Relaxed structures from a DFT study of C in place of N at the 180° domain wall on (10-10) in wurtzite AlN

They can include metastable forms and reference structures, such as a clean host or a free molecule. Learned potentials proposed many of the starting structures, and made any amorphous part.

The defect with the wall at one place (Al108CN107, charge -1), relaxed in r2SCAN+rVV10:
216
Lattice="9.6921 0 0 0 9.6836 0 0.0002 1.6141 25.2301" pbc="T T T"
N 2.695 2.332 0.97
Al 4.629 2.332 0.972
N 7.54 2.332 0.97
Al 9.475 2.332 0.973
N 2.695 5.56 0.972
Al 4.63 5.56 0.974
N 7.54 5.56 0.972
Al 9.474 5.56 0.975
N 2.695 8.787 0.971
Al 4.63 8.788 0.972
N 7.54 8.787 0.971
Al 9.475 8.787 0.974
N 0.286 0.718 1.888
Al 2.188 0.718 1.875
N 5.132 0.718 1.888
Al 7.033 0.718 1.876
N 0.286 3.946 1.889
Al 2.187 3.946 1.876
N 5.132 3.945 1.888
Al 7.033 3.946 1.876
N 0.286 7.174 1.889
Al 2.188 7.174 1.876
N 5.132 7.174 1.889
Al 7.033 7.174 1.876
N 2.705 0.718 3.746
N 7.551 0.718 3.746
N 2.705 3.945 3.746
N 7.551 3.945 3.747
N 2.705 7.174 3.747
N 7.551 7.174 3.747
Al 4.61 0.718 3.752
Al 9.456 0.718 3.752
Al 4.61 3.946 3.753
Al 9.456 3.945 3.753
Al 4.61 7.174 3.753
Al 9.456 7.174 3.753
N 0.282 2.332 4.677
Al 2.187 2.332 4.673
N 5.128 2.332 4.677
Al 7.033 2.332 4.674
N 0.282 5.559 4.676
Al 2.187 5.559 4.673
N 5.129 5.559 4.676
Al 7.033 5.559 4.673
N 0.282 8.788 4.676
Al 2.187 8.788 4.673
N 5.128 8.788 4.676
Al 7.033 8.788 4.673
N 2.709 2.332 6.535
N 7.555 2.332 6.535
N 2.709 5.559 6.533
Al 4.611 5.559 6.55
N 7.555 5.559 6.535
Al 9.456 5.559 6.549
N 2.709 8.789 6.533
Al 4.611 8.788 6.55
N 7.555 8.788 6.535
Al 9.456 8.789 6.549
Al 4.611 2.332 6.551
Al 9.456 2.332 6.55
N 0.272 7.174 7.447
Al 2.207 7.174 7.448
N 0.272 0.718 7.452
Al 2.206 0.718 7.453
N 5.118 0.718 7.453
Al 7.053 0.718 7.455
N 0.271 3.946 7.452
Al 2.206 3.946 7.453
N 5.118 3.946 7.453
Al 7.052 3.946 7.455
N 5.117 7.174 7.451
Al 7.052 7.174 7.452
Al 0.368 0.719 9.397
N 2.304 0.718 9.379
Al 5.215 0.719 9.397
N 7.15 0.719 9.381
Al 0.369 3.945 9.396
N 2.304 3.946 9.379
Al 5.215 3.945 9.397
N 7.15 3.945 9.381
Al 0.369 7.174 9.388
N 2.305 7.174 9.372
Al 5.216 7.174 9.394
N 7.149 7.174 9.378
Al 2.807 2.332 10.303
N 4.71 2.332 10.299
Al 7.659 2.332 10.304
N 9.559 2.332 10.298
Al 2.811 5.562 10.294
N 4.713 5.561 10.297
Al 7.656 5.561 10.299
N 9.557 5.564 10.289
Al 2.811 8.785 10.294
N 4.713 8.787 10.297
Al 7.656 8.787 10.299
N 9.557 8.784 10.289
N 2.294 5.567 12.147
N 2.294 8.781 12.147
Al 0.381 2.332 12.187
N 2.289 2.332 12.16
Al 5.238 2.332 12.175
N 7.141 2.332 12.162
Al 0.388 5.563 12.164
Al 5.236 5.559 12.175
N 7.136 5.563 12.156
Al 0.388 8.785 12.165
Al 5.236 8.788 12.175
N 7.136 8.784 12.156
N 4.714 3.946 13.081
Al 7.654 3.949 13.11
Al 2.812 3.954 13.09
N 9.559 3.967 13.068
Al 2.807 7.174 13.096
N 4.714 7.174 13.095
Al 7.655 7.174 13.098
N 9.562 7.174 13.086
Al 2.812 10.394 13.09
N 4.715 10.402 13.081
Al 7.654 10.399 13.111
N 9.56 10.381 13.068
N 2.325 3.99 14.932
N 2.325 10.358 14.932
Al 5.2 3.936 14.971
Al 0.403 3.955 14.96
N 7.1 3.955 14.954
Al 0.385 7.174 14.964
N 2.294 7.174 14.954
Al 5.235 7.174 14.968
N 7.135 7.174 14.954
Al 0.404 10.393 14.96
Al 5.2 10.412 14.972
N 7.1 10.392 14.953
Al 2.693 2.332 15.894
N 4.654 2.332 15.897
Al 7.701 2.333 15.893
C 9.638 2.333 15.897
Al 2.813 5.567 15.889
N 4.715 5.569 15.904
Al 7.655 5.551 15.884
N 9.559 5.584 15.889
Al 2.813 8.781 15.889
N 4.715 8.778 15.904
Al 7.655 8.797 15.884
N 9.559 8.764 15.889
Al 5.2 2.332 17.749
Al 0.403 2.332 17.772
N 2.325 2.332 17.817
N 7.1 2.332 17.774
Al 0.378 5.551 17.752
N 2.289 5.559 17.76
Al 5.236 5.561 17.759
N 7.142 5.56 17.761
Al 0.378 8.797 17.752
N 2.288 8.789 17.76
Al 5.236 8.787 17.759
N 7.142 8.788 17.76
Al 2.813 3.949 18.699
Al 7.656 3.935 18.683
N 4.715 3.959 18.704
N 9.56 3.958 18.73
Al 2.803 7.174 18.683
N 4.713 7.174 18.699
Al 7.662 7.174 18.682
N 9.565 7.174 18.698
Al 2.813 10.398 18.699
N 4.715 10.388 18.704
Al 7.656 10.412 18.683
N 9.56 10.39 18.73
Al 5.233 3.947 20.554
N 7.137 3.947 20.567
Al 0.385 3.951 20.564
N 2.293 3.951 20.575
Al 0.384 7.174 20.553
N 2.292 7.174 20.562
Al 5.232 7.174 20.553
N 7.139 7.174 20.559
Al 0.385 10.397 20.564
N 2.293 10.397 20.575
Al 5.233 10.4 20.554
N 7.137 10.401 20.567
Al 2.811 2.332 21.482
N 4.715 2.332 21.495
Al 7.658 2.332 21.48
N 9.562 2.332 21.503
Al 2.812 5.562 21.484
N 4.716 5.562 21.497
Al 7.658 5.56 21.479
N 9.561 5.565 21.504
Al 2.812 8.786 21.484
N 4.716 8.785 21.497
Al 7.658 8.788 21.479
N 9.561 8.782 21.504
Al 0.388 2.332 23.359
N 2.29 2.332 23.358
Al 5.233 2.332 23.355
N 7.135 2.332 23.356
Al 0.388 5.562 23.36
N 2.29 5.562 23.358
Al 5.234 5.561 23.356
N 7.135 5.561 23.355
Al 0.387 8.786 23.359
N 2.29 8.786 23.358
Al 5.234 8.787 23.356
N 7.135 8.787 23.355
Al 2.793 3.946 24.26
N 4.728 3.946 24.273
Al 7.639 3.946 24.26
N 9.574 3.947 24.275
Al 2.793 7.174 24.263
N 4.728 7.174 24.275
Al 7.639 7.174 24.261
N 9.573 7.174 24.279
Al 2.792 10.401 24.261
N 4.727 10.401 24.273
Al 7.638 10.401 24.26
N 9.573 10.401 24.276

The defect with the wall at one place (Al108CN107, charge -1), relaxed in r2SCAN+rVV10:
216
Lattice="9.6921 0 0 0 9.6836 0 0.0002 1.6141 25.2301" pbc="T T T"
N 2.705 2.332 0.959
Al 4.638 2.332 0.976
N 7.548 2.332 0.954
Al 9.484 2.332 0.969
N 2.704 5.56 0.963
Al 4.638 5.56 0.979
N 7.55 5.559 0.96
Al 9.485 5.56 0.978
N 2.704 8.786 0.963
Al 4.639 8.787 0.979
N 7.55 8.787 0.96
Al 9.486 8.787 0.978
N 0.297 0.722 1.87
Al 2.198 0.718 1.881
N 5.141 0.719 1.878
Al 7.043 0.72 1.875
N 0.297 3.941 1.87
Al 2.198 3.945 1.881
N 5.141 3.944 1.878
Al 7.043 3.943 1.875
N 0.295 7.173 1.88
Al 2.195 7.173 1.886
N 5.143 7.173 1.88
Al 7.046 7.173 1.884
N 2.717 0.721 3.737
N 7.56 0.724 3.728
Al 9.466 0.721 3.745
N 2.717 3.942 3.737
N 7.56 3.939 3.728
Al 9.466 3.942 3.745
N 2.712 7.173 3.743
N 7.565 7.173 3.742
Al 4.618 0.717 3.756
Al 4.618 3.946 3.756
Al 4.615 7.173 3.756
Al 9.472 7.173 3.768
N 0.294 5.538 4.65
N 0.294 8.808 4.649
N 0.291 2.332 4.668
Al 2.199 2.332 4.679
N 5.14 2.332 4.676
Al 7.047 2.332 4.677
Al 2.2 5.557 4.691
N 5.139 5.559 4.662
Al 7.042 5.552 4.672
Al 2.2 8.79 4.692
N 5.139 8.787 4.662
Al 7.042 8.795 4.672
N 2.719 2.332 6.535
Al 4.618 2.332 6.55
N 7.559 2.331 6.535
Al 9.469 2.331 6.546
N 7.528 5.515 6.514
N 2.754 5.55 6.535
Al 9.45 5.55 6.541
N 2.754 8.797 6.535
N 7.528 8.831 6.514
Al 9.45 8.796 6.541
Al 4.653 5.569 6.553
Al 4.653 8.777 6.553
N 0.295 0.742 7.471
Al 2.199 0.709 7.465
N 5.138 0.727 7.486
Al 7.04 0.725 7.47
N 0.295 3.921 7.471
N 5.138 3.936 7.486
Al 7.041 3.938 7.47
Al 2.199 3.954 7.465
C 0.216 7.173 7.479
Al 2.153 7.173 7.475
N 5.2 7.173 7.479
Al 7.159 7.173 7.475
N 2.712 0.718 9.342
Al 4.618 0.719 9.341
N 7.565 0.717 9.342
Al 9.476 0.708 9.333
N 2.712 3.945 9.342
Al 4.618 3.944 9.341
N 7.565 3.946 9.342
Al 9.475 3.955 9.334
Al 4.654 7.173 9.33
N 2.753 7.173 9.356
N 7.529 7.173 9.399
Al 9.451 7.173 9.354
N 0.289 2.332 10.28
Al 2.192 2.332 10.264
N 5.141 2.332 10.281
Al 7.05 2.332 10.265
N 0.294 5.548 10.311
N 5.139 5.546 10.286
Al 2.198 5.57 10.265
Al 7.041 5.556 10.28
N 0.294 8.799 10.312
Al 2.198 8.777 10.265
N 5.139 8.8 10.286
Al 7.041 8.791 10.28
N 2.715 2.332 12.14
Al 4.622 2.332 12.135
N 7.561 2.332 12.144
Al 9.47 2.332 12.135
N 2.717 5.559 12.149
Al 4.621 5.558 12.136
Al 9.469 5.554 12.145
N 2.717 8.788 12.149
Al 4.621 8.789 12.136
Al 9.469 8.792 12.145
N 7.56 5.555 12.156
N 7.56 8.792 12.156
N 0.293 3.94 13.086
Al 2.196 3.946 13.061
N 5.137 3.943 13.079
Al 7.041 3.944 13.065
N 0.291 7.173 13.085
Al 2.196 7.173 13.062
N 5.139 7.173 13.076
Al 7.043 7.173 13.063
N 0.293 10.406 13.086
Al 2.196 10.401 13.061
N 5.137 10.404 13.079
Al 7.041 10.403 13.065
N 2.719 3.945 14.937
Al 4.62 3.945 14.938
N 7.564 3.944 14.939
Al 9.467 3.943 14.941
N 2.719 7.173 14.937
Al 4.621 7.173 14.936
N 7.564 7.173 14.939
Al 9.466 7.174 14.94
N 2.719 10.402 14.937
Al 4.62 10.402 14.938
N 7.564 10.403 14.939
Al 9.467 10.403 14.941
Al 2.215 2.332 15.842
Al 7.061 2.332 15.844
Al 2.216 5.559 15.841
Al 7.061 5.559 15.842
Al 2.216 8.788 15.841
Al 7.061 8.788 15.842
N 0.281 2.332 15.86
N 5.126 2.332 15.857
N 0.281 5.559 15.857
N 5.127 5.559 15.855
N 0.281 8.788 15.857
N 5.127 8.788 15.854
Al 0.38 2.332 17.787
N 2.314 2.332 17.783
Al 5.224 2.332 17.785
N 7.159 2.332 17.783
Al 0.379 5.56 17.785
N 2.314 5.559 17.782
Al 5.224 5.56 17.784
N 7.159 5.559 17.782
Al 0.379 8.788 17.785
N 2.314 8.787 17.782
Al 5.225 8.787 17.784
N 7.159 8.787 17.782
Al 2.821 3.946 18.688
N 4.722 3.946 18.7
Al 7.666 3.946 18.688
N 9.568 3.946 18.7
Al 2.821 7.174 18.687
N 4.722 7.174 18.699
Al 7.666 7.174 18.687
N 9.568 7.174 18.7
Al 2.821 10.401 18.688
N 4.722 10.401 18.7
Al 7.666 10.401 18.688
N 9.568 10.401 18.7
Al 0.398 3.946 20.564
N 2.303 3.946 20.558
Al 5.244 3.946 20.564
N 7.149 3.946 20.558
Al 0.398 7.174 20.564
N 2.303 7.174 20.558
Al 5.244 7.174 20.564
N 7.149 7.174 20.557
Al 0.398 10.401 20.564
N 2.303 10.401 20.558
Al 5.244 10.401 20.564
N 7.149 10.401 20.558
Al 2.821 2.332 21.485
N 4.726 2.332 21.488
Al 7.667 2.331 21.484
N 9.572 2.331 21.487
Al 2.821 5.56 21.485
N 4.726 5.56 21.488
Al 7.667 5.56 21.484
N 9.572 5.56 21.487
Al 2.821 8.787 21.485
N 4.726 8.787 21.488
Al 7.667 8.787 21.485
N 9.572 8.787 21.488
N 2.299 2.331 23.346
N 7.145 2.331 23.345
N 2.299 5.56 23.346
N 7.145 5.561 23.345
N 2.299 8.787 23.347
N 7.145 8.787 23.346
Al 0.398 2.331 23.36
Al 5.243 2.331 23.361
Al 0.398 5.561 23.36
Al 5.243 5.56 23.361
Al 0.398 8.787 23.362
Al 5.243 8.787 23.362
Al 2.802 3.946 24.264
N 4.737 3.946 24.262
Al 7.647 3.946 24.26
N 9.582 3.946 24.258
Al 2.801 7.174 24.266
N 4.736 7.174 24.265
Al 7.648 7.174 24.264
N 9.582 7.174 24.263
Al 2.801 10.401 24.266
N 4.736 10.401 24.265
Al 7.648 10.401 24.265
N 9.582 10.401 24.263

The defect with the wall at one place (Al108CN107, charge -1), relaxed in r2SCAN+rVV10:
216
Lattice="9.6921 0 0 0 9.6836 0 0.0002 1.6141 25.2301" pbc="T T T"
N 2.694 2.332 0.966
Al 4.629 2.332 0.973
N 7.539 2.332 0.966
Al 9.474 2.332 0.973
N 2.694 5.56 0.966
Al 4.629 5.561 0.973
N 7.54 5.56 0.966
Al 9.474 5.56 0.974
N 2.694 8.788 0.965
Al 4.629 8.788 0.973
N 7.54 8.788 0.966
Al 9.475 8.788 0.973
N 0.285 0.718 1.884
Al 2.187 0.718 1.876
N 5.132 0.718 1.884
Al 7.033 0.718 1.877
N 0.285 3.946 1.883
Al 2.187 3.946 1.876
N 5.131 3.946 1.883
Al 7.033 3.946 1.876
N 0.286 7.175 1.883
Al 2.187 7.175 1.876
N 5.132 7.175 1.883
Al 7.033 7.175 1.876
N 2.705 0.719 3.741
N 7.551 0.719 3.743
N 2.705 3.945 3.741
N 7.551 3.946 3.742
N 2.705 7.175 3.741
N 7.551 7.175 3.741
Al 4.61 0.719 3.754
Al 9.456 0.719 3.753
Al 4.61 3.946 3.753
Al 9.456 3.945 3.752
Al 4.61 7.175 3.753
Al 9.456 7.175 3.752
N 0.282 2.332 4.671
Al 2.187 2.332 4.674
N 5.128 2.332 4.673
Al 7.033 2.332 4.675
N 0.282 5.56 4.667
Al 2.187 5.56 4.67
N 5.129 5.56 4.67
Al 7.033 5.56 4.672
N 0.282 8.788 4.672
Al 2.187 8.789 4.674
N 5.128 8.788 4.673
Al 7.033 8.788 4.675
N 2.708 2.331 6.531
N 7.554 2.333 6.532
N 2.711 5.56 6.524
Al 4.611 5.56 6.548
N 7.553 5.56 6.529
Al 9.455 5.56 6.543
N 2.708 8.79 6.531
N 7.554 8.787 6.532
Al 4.61 2.331 6.552
Al 9.456 2.332 6.551
Al 4.61 8.79 6.552
Al 9.456 8.788 6.551
N 0.268 0.719 7.45
N 5.121 0.719 7.45
Al 2.206 3.949 7.446
N 5.117 3.947 7.449
N 0.273 3.95 7.439
N 0.273 7.17 7.439
Al 2.207 7.172 7.446
N 5.117 7.173 7.449
Al 2.199 0.719 7.457
Al 7.057 0.719 7.458
Al 7.051 3.947 7.454
Al 7.051 7.174 7.454
Al 0.36 0.719 9.408
N 2.298 0.718 9.38
Al 5.22 0.719 9.397
N 7.153 0.718 9.381
Al 5.216 3.946 9.397
N 7.146 3.95 9.377
Al 0.369 3.95 9.385
N 2.307 3.953 9.366
Al 0.369 7.171 9.385
N 2.306 7.168 9.366
Al 5.216 7.175 9.397
N 7.146 7.171 9.377
Al 2.813 2.34 10.289
N 4.711 2.332 10.288
Al 7.655 2.335 10.31
N 9.555 2.354 10.274
Al 2.809 5.56 10.294
N 4.71 5.56 10.303
Al 7.656 5.56 10.297
N 9.559 5.56 10.293
Al 2.813 8.781 10.289
N 4.711 8.789 10.288
Al 7.655 8.785 10.31
N 9.555 8.767 10.275
N 2.325 2.376 12.136
N 2.325 8.744 12.136
Al 0.405 2.342 12.168
Al 5.202 2.323 12.18
N 7.099 2.342 12.158
Al 0.387 5.56 12.172
N 2.294 5.56 12.157
Al 5.237 5.56 12.177
N 7.135 5.56 12.158
Al 0.406 8.779 12.168
Al 5.202 8.798 12.18
N 7.1 8.779 12.158
Al 7.654 3.938 13.087
Al 2.812 3.953 13.092
N 4.715 3.956 13.109
N 9.559 3.971 13.094
N 9.559 7.15 13.094
Al 2.812 7.167 13.092
N 4.715 7.165 13.109
Al 7.654 7.183 13.087
Al 2.694 10.402 13.097
N 4.654 10.402 13.102
Al 7.699 10.402 13.096
C 9.637 10.402 13.101
Al 0.378 3.937 14.957
N 2.288 3.945 14.964
Al 5.236 3.947 14.964
N 7.141 3.946 14.965
Al 0.378 7.184 14.956
N 2.288 7.175 14.965
Al 5.236 7.173 14.964
N 7.141 7.174 14.965
Al 0.403 10.402 14.976
N 2.325 10.402 15.02
Al 5.2 10.402 14.954
N 7.1 10.402 14.979
Al 2.812 2.336 15.904
N 4.714 2.345 15.909
Al 7.655 2.322 15.888
N 9.56 2.344 15.933
Al 2.803 5.56 15.888
N 4.712 5.56 15.903
Al 7.661 5.56 15.887
N 9.564 5.56 15.902
Al 2.812 8.785 15.904
N 4.714 8.775 15.909
Al 7.655 8.799 15.888
N 9.559 8.776 15.934
Al 0.385 2.338 17.767
N 2.293 2.337 17.779
Al 5.233 2.334 17.757
N 7.137 2.333 17.771
Al 0.384 5.561 17.756
N 2.292 5.56 17.766
Al 5.232 5.56 17.756
N 7.138 5.56 17.763
Al 0.385 8.783 17.767
N 2.293 8.783 17.779
Al 5.233 8.787 17.757
N 7.137 8.787 17.771
Al 2.81 3.949 18.692
N 4.716 3.949 18.701
Al 7.656 3.946 18.688
N 9.561 3.951 18.707
Al 2.81 7.172 18.692
N 4.716 7.172 18.701
Al 7.656 7.175 18.688
N 9.561 7.169 18.708
Al 2.809 10.402 18.69
N 4.715 10.402 18.698
Al 7.656 10.402 18.688
N 9.562 10.402 18.707
Al 0.385 3.949 20.558
N 2.293 3.948 20.565
Al 5.232 3.947 20.555
N 7.138 3.947 20.562
Al 0.385 7.172 20.558
N 2.293 7.173 20.565
Al 5.232 7.174 20.555
N 7.138 7.174 20.562
Al 0.386 10.402 20.558
N 2.293 10.402 20.565
Al 5.232 10.402 20.553
N 7.138 10.402 20.563
Al 2.812 2.333 21.482
N 4.716 2.333 21.492
Al 7.658 2.333 21.481
N 9.562 2.333 21.494
Al 2.812 5.56 21.484
N 4.716 5.56 21.494
Al 7.658 5.56 21.482
N 9.561 5.56 21.497
Al 2.812 8.788 21.482
N 4.716 8.788 21.492
Al 7.658 8.788 21.481
N 9.562 8.787 21.494
Al 0.387 2.333 23.357
N 2.289 2.333 23.352
Al 5.233 2.333 23.356
N 7.135 2.333 23.351
Al 0.387 5.56 23.359
N 2.289 5.56 23.353
Al 5.234 5.56 23.357
N 7.135 5.561 23.352
Al 0.387 8.788 23.357
N 2.289 8.788 23.352
Al 5.233 8.788 23.356
N 7.135 8.788 23.351
Al 2.793 3.946 24.261
N 4.727 3.946 24.27
Al 7.638 3.946 24.261
N 9.573 3.946 24.27
Al 2.792 7.175 24.261
N 4.727 7.175 24.27
Al 7.638 7.175 24.261
N 9.573 7.175 24.27
Al 2.792 10.402 24.26
N 4.727 10.402 24.269
Al 7.638 10.402 24.26
N 9.573 10.402 24.27

The defect with the wall at one place (Al108CN107, charge -1), relaxed in r2SCAN+rVV10:
216
Lattice="9.6921 0 0 0 9.6836 0 0.0002 1.6141 25.2301" pbc="T T T"
N 2.694 2.332 0.966
Al 4.628 2.332 0.973
N 7.539 2.332 0.966
Al 9.474 2.332 0.973
N 2.693 5.56 0.966
Al 4.628 5.561 0.973
N 7.539 5.56 0.967
Al 9.474 5.561 0.973
N 2.694 8.788 0.965
Al 4.628 8.789 0.972
N 7.539 8.788 0.966
Al 9.474 8.789 0.973
N 0.285 0.718 1.884
Al 2.187 0.719 1.877
N 5.131 0.718 1.884
Al 7.033 0.719 1.878
N 0.285 3.946 1.883
Al 2.187 3.946 1.876
N 5.131 3.946 1.883
Al 7.033 3.946 1.877
N 0.285 7.175 1.883
Al 2.187 7.175 1.876
N 5.131 7.175 1.883
Al 7.033 7.175 1.877
N 2.704 0.719 3.741
N 7.55 0.719 3.743
N 2.704 3.946 3.74
N 7.55 3.946 3.743
N 2.704 7.175 3.74
N 7.55 7.175 3.743
Al 4.609 0.718 3.752
Al 9.454 0.719 3.752
Al 4.609 3.946 3.751
Al 9.454 3.946 3.751
Al 4.609 7.175 3.751
Al 9.454 7.175 3.751
N 0.281 2.332 4.672
Al 2.188 2.332 4.676
N 5.128 2.333 4.672
Al 7.034 2.332 4.68
N 0.281 5.56 4.667
Al 2.188 5.56 4.673
N 5.128 5.56 4.67
Al 7.034 5.56 4.677
N 0.281 8.788 4.672
Al 2.188 8.788 4.677
N 5.128 8.788 4.672
Al 7.034 8.789 4.68
N 2.705 2.332 6.532
Al 4.612 2.332 6.546
N 7.551 2.332 6.537
Al 9.457 2.332 6.546
N 2.706 5.56 6.526
Al 4.612 5.56 6.542
N 7.549 5.56 6.534
Al 9.455 5.56 6.539
N 2.704 8.788 6.532
Al 4.612 8.789 6.546
N 7.551 8.789 6.537
Al 9.457 8.789 6.546
N 0.277 0.719 7.465
Al 2.18 0.719 7.469
N 5.131 0.719 7.463
Al 7.036 0.719 7.48
Al 2.184 3.95 7.463
N 5.13 3.948 7.462
Al 7.033 3.946 7.473
N 0.28 3.95 7.456
N 0.28 7.17 7.456
Al 2.184 7.171 7.464
N 5.13 7.173 7.462
Al 7.033 7.175 7.473
N 2.708 0.718 9.316
Al 4.604 0.719 9.34
N 7.553 0.719 9.339
Al 4.611 3.949 9.342
N 7.551 3.945 9.328
Al 9.456 3.946 9.339
N 2.714 3.957 9.31
N 2.713 7.163 9.31
Al 4.611 7.172 9.342
N 7.551 7.175 9.328
Al 9.456 7.174 9.339
Al 9.462 0.719 9.364
Al 2.217 2.343 10.233
N 5.102 2.332 10.238
N 0.29 2.351 10.219
N 0.271 5.56 10.239
Al 2.204 5.56 10.241
N 5.118 5.56 10.249
N 0.29 8.77 10.219
Al 2.216 8.777 10.233
N 5.103 8.788 10.238
Al 7.036 2.333 10.265
Al 7.052 5.56 10.251
Al 7.036 8.788 10.265
N 2.354 2.373 12.142
N 2.354 8.747 12.142
Al 0.396 2.341 12.183
Al 5.168 2.324 12.197
N 7.096 2.341 12.183
Al 0.368 5.56 12.187
N 2.305 5.56 12.169
Al 5.22 5.56 12.197
N 7.147 5.56 12.177
Al 0.396 8.779 12.183
Al 5.168 8.797 12.197
N 7.096 8.779 12.183
Al 7.655 3.935 13.083
Al 2.815 3.955 13.086
N 4.711 3.959 13.115
N 9.557 3.967 13.094
Al 2.815 7.165 13.086
N 4.711 7.161 13.115
Al 7.655 7.186 13.082
N 9.557 7.153 13.094
Al 2.704 10.402 13.092
N 4.65 10.402 13.11
Al 7.697 10.402 13.088
C 9.632 10.402 13.101
Al 0.379 3.937 14.96
N 2.287 3.945 14.963
Al 5.238 3.948 14.969
N 7.142 3.946 14.966
Al 0.379 7.184 14.96
N 2.288 7.175 14.963
Al 5.238 7.173 14.969
N 7.143 7.174 14.966
Al 0.403 10.402 14.976
N 2.323 10.402 15.018
Al 5.204 10.402 14.959
N 7.101 10.402 14.981
Al 2.81 2.335 15.901
N 4.714 2.345 15.909
Al 7.655 2.322 15.888
N 9.56 2.344 15.933
Al 2.802 5.56 15.886
N 4.712 5.56 15.905
Al 7.661 5.561 15.886
N 9.564 5.56 15.901
Al 2.811 8.785 15.902
N 4.714 8.775 15.909
Al 7.655 8.799 15.888
N 9.56 8.776 15.933
Al 0.385 2.337 17.767
N 2.293 2.337 17.778
Al 5.233 2.334 17.758
N 7.137 2.333 17.772
Al 0.385 5.561 17.756
N 2.292 5.56 17.766
Al 5.232 5.56 17.757
N 7.139 5.56 17.764
Al 0.385 8.784 17.767
N 2.293 8.783 17.779
Al 5.234 8.787 17.758
N 7.137 8.787 17.772
Al 2.81 3.949 18.691
N 4.716 3.949 18.701
Al 7.656 3.947 18.688
N 9.561 3.951 18.707
Al 2.81 7.172 18.691
N 4.716 7.172 18.701
Al 7.656 7.175 18.688
N 9.561 7.169 18.707
Al 2.809 10.402 18.689
N 4.714 10.402 18.699
Al 7.656 10.402 18.688
N 9.562 10.402 18.706
Al 0.386 3.949 20.558
N 2.293 3.948 20.564
Al 5.232 3.947 20.555
N 7.138 3.947 20.562
Al 0.386 7.172 20.558
N 2.293 7.173 20.565
Al 5.232 7.174 20.555
N 7.138 7.174 20.562
Al 0.386 10.402 20.557
N 2.293 10.402 20.564
Al 5.232 10.402 20.554
N 7.138 10.402 20.563
Al 2.812 2.333 21.482
N 4.716 2.333 21.492
Al 7.658 2.333 21.481
N 9.562 2.333 21.494
Al 2.812 5.56 21.484
N 4.716 5.56 21.494
Al 7.658 5.56 21.482
N 9.561 5.56 21.497
Al 2.812 8.788 21.482
N 4.716 8.788 21.492
Al 7.658 8.788 21.481
N 9.562 8.788 21.494
Al 0.387 2.333 23.357
N 2.289 2.333 23.352
Al 5.233 2.333 23.356
N 7.135 2.333 23.351
Al 0.387 5.561 23.359
N 2.289 5.561 23.353
Al 5.234 5.561 23.357
N 7.135 5.561 23.352
Al 0.387 8.788 23.357
N 2.289 8.788 23.352
Al 5.233 8.788 23.356
N 7.135 8.788 23.351
Al 2.792 3.946 24.261
N 4.727 3.946 24.269
Al 7.638 3.946 24.261
N 9.573 3.946 24.27
Al 2.792 7.175 24.261
N 4.727 7.175 24.269
Al 7.638 7.175 24.261
N 9.573 7.175 24.27
Al 2.792 10.402 24.26
N 4.727 10.402 24.269
Al 7.638 10.402 24.26
N 9.572 10.402 24.27
